Relaxed crystal structures

Ti2Ge3Si (C2221), relaxed in r2SCAN:
{"group": "C222_1", "cell": {"a": 4.967, "b": 8.526, "c": 8.701}, "sites": [["Ti", "4a", 0.2468, 0, 0], ["Ti", "4b", 0, 0.2484, 0.25], ["Ge", "4b", 0, 0.5824, 0.25], ["Ge", "8c", 0.2443, 0.1661, 0.5032], ["Si", "4b", 0, 0.9156, 0.25]]}

TaGeSi (P4/nmm), relaxed in r2SCAN:
{"group": "P4/nmm", "origin": 2, "cell": {"a": 3.452, "c": 8.089}, "sites": [["Ta", "2c", 0.25, 0.25, 0.2482], ["Ge", "2c", 0.25, 0.25, 0.5939], ["Si", "2a", 0.75, 0.25, 0]]}

VGeSi (P4/nmm), relaxed in r2SCAN:
{"group": "P4/nmm", "origin": 2, "cell": {"a": 3.375, "c": 7.645}, "sites": [["V", "2c", 0.25, 0.25, 0.2455], ["Ge", "2c", 0.25, 0.25, 0.5993], ["Si", "2a", 0.75, 0.25, 0]]}

W2Ge3Si (P-4m2), relaxed in r2SCAN:
{"group": "P-4m2", "cell": {"a": 3.465, "c": 7.698}, "sites": [["W", "2g", 0, 0.5, 0.2504], ["Ge", "2g", 0, 0.5, 0.6032], ["Ge", "1b", 0.5, 0.5, 0], ["Si", "1a", 0, 0, 0]]}

W10Ge10Si9 (P-4), relaxed in r2SCAN:
{"group": "P-4", "cell": {"a": 7.565, "c": 7.732}, "sites": [["W", "4h", 0.1025, 0.2069, 0.2516], ["W", "4h", 0.3006, 0.6027, 0.2453], ["W", "2g", 0, 0.5, 0.7547], ["Ge", "4h", 0.0966, 0.1951, 0.6085], ["Ge", "4h", 0.3007, 0.6003, 0.6006], ["Ge", "2g", 0, 0.5, 0.4012], ["Si", "4h", 0.2757, 0.0952, 0], ["Si", "4h", 0.4075, 0.805, 0.9982], ["Si", "1c", 0.5, 0.5, 0]]}

W10Ge10Si9 (I4/mmm), relaxed in r2SCAN:
{"group": "I4/mmm", "cell": {"a": 3.39, "c": 75.547}, "sites": [["W", "4e", 0, 0, 0.4817], ["W", "4e", 0, 0, 0.072], ["W", "4e", 0, 0, 0.3778], ["W", "4e", 0, 0, 0.1739], ["W", "4e", 0, 0, 0.2758], ["Ge", "4e", 0, 0, 0.0356], ["Ge", "4e", 0, 0, 0.4437], ["Ge", "4e", 0, 0, 0.1376], ["Ge", "4e", 0, 0, 0.3414], ["Ge", "4e", 0, 0, 0.2395], ["Si", "2a", 0, 0, 0], ["Si", "8g", 0, 0.5, 0.0971], ["Si", "8g", 0, 0.5, 0.199]]}

W10Ge10Si9 (C2/m), no spin, relaxed in r2SCAN:
{"group": "C2/m", "cell": {"a": 74.87, "b": 3.432, "c": 3.398, "beta": 90.48}, "sites": [["W", "4i", 0.5187, 0, 0.7151], ["W", "4i", 0.071, 0, 0.2169], ["W", "4i", 0.6215, 0, 0.7263], ["W", "4i", 0.1735, 0, 0.236], ["W", "4i", 0.724, 0, 0.7453], ["Ge", "4i", 0.0348, 0, 0.2075], ["Ge", "4i", 0.5553, 0, 0.7143], ["Ge", "4i", 0.1369, 0, 0.2293], ["Ge", "4i", 0.6581, 0, 0.7331], ["Ge", "4i", 0.2394, 0, 0.248], ["Si", "2a", 0, 0, 0], ["Si", "4i", 0.5962, 0, 0.2218], ["Si", "4i", 0.0963, 0, 0.7216], ["Si", "4i", 0.6987, 0, 0.2406], ["Si", "4i", 0.1988, 0, 0.7406]]}

W10Ge10Si9 (C2/m), relaxed in r2SCAN:
{"group": "C2/m", "cell": {"a": 74.874, "b": 3.432, "c": 3.398, "beta": 90.48}, "sites": [["W", "4i", 0.5187, 0, 0.7148], ["W", "4i", 0.071, 0, 0.2165], ["W", "4i", 0.6215, 0, 0.7259], ["W", "4i", 0.1735, 0, 0.2357], ["W", "4i", 0.724, 0, 0.7451], ["Ge", "4i", 0.0348, 0, 0.2073], ["Ge", "4i", 0.5553, 0, 0.7138], ["Ge", "4i", 0.1369, 0, 0.2289], ["Ge", "4i", 0.6581, 0, 0.7328], ["Ge", "4i", 0.2394, 0, 0.2478], ["Si", "2a", 0, 0, 0], ["Si", "4i", 0.5962, 0, 0.2213], ["Si", "4i", 0.0963, 0, 0.7211], ["Si", "4i", 0.6987, 0, 0.2404], ["Si", "4i", 0.1988, 0, 0.7404]]}

W10Ge10Si9 (Amm2), relaxed in r2SCAN:
{"group": "Amm2", "cell": {"a": 3.396, "b": 3.425, "c": 74.944}, "sites": [["W", "2b", 0.5, 0, 0.0233], ["W", "2b", 0.5, 0, 0.1254], ["W", "2b", 0.5, 0, 0.2278], ["W", "2b", 0.5, 0, 0.3303], ["W", "2b", 0.5, 0, 0.4327], ["W", "2a", 0, 0, 0.5748], ["W", "2a", 0, 0, 0.6773], ["W", "2a", 0, 0, 0.7798], ["W", "2a", 0, 0, 0.8823], ["W", "2a", 0, 0, 0.9864], ["Ge", "2a", 0, 0, 0.5379], ["Ge", "2a", 0, 0, 0.6407], ["Ge", "2a", 0, 0, 0.7432], ["Ge", "2a", 0, 0, 0.8456], ["Ge", "2a", 0, 0, 0.9483], ["Ge", "2b", 0.5, 0, 0.0592], ["Ge", "2b", 0.5, 0, 0.1619], ["Ge", "2b", 0.5, 0, 0.2644], ["Ge", "2b", 0.5, 0, 0.3668], ["Ge", "2b", 0.5, 0, 0.4681], ["Si", "2a", 0, 0, 0.0999], ["Si", "2a", 0, 0, 0.2025], ["Si", "2a", 0, 0, 0.3049], ["Si", "2a", 0, 0, 0.4073], ["Si", "2b", 0.5, 0, 0.6001], ["Si", "2b", 0.5, 0, 0.7026], ["Si", "2b", 0.5, 0, 0.805], ["Si", "2b", 0.5, 0, 0.9075], ["Si", "2b", 0.5, 0, 0.5006]]}
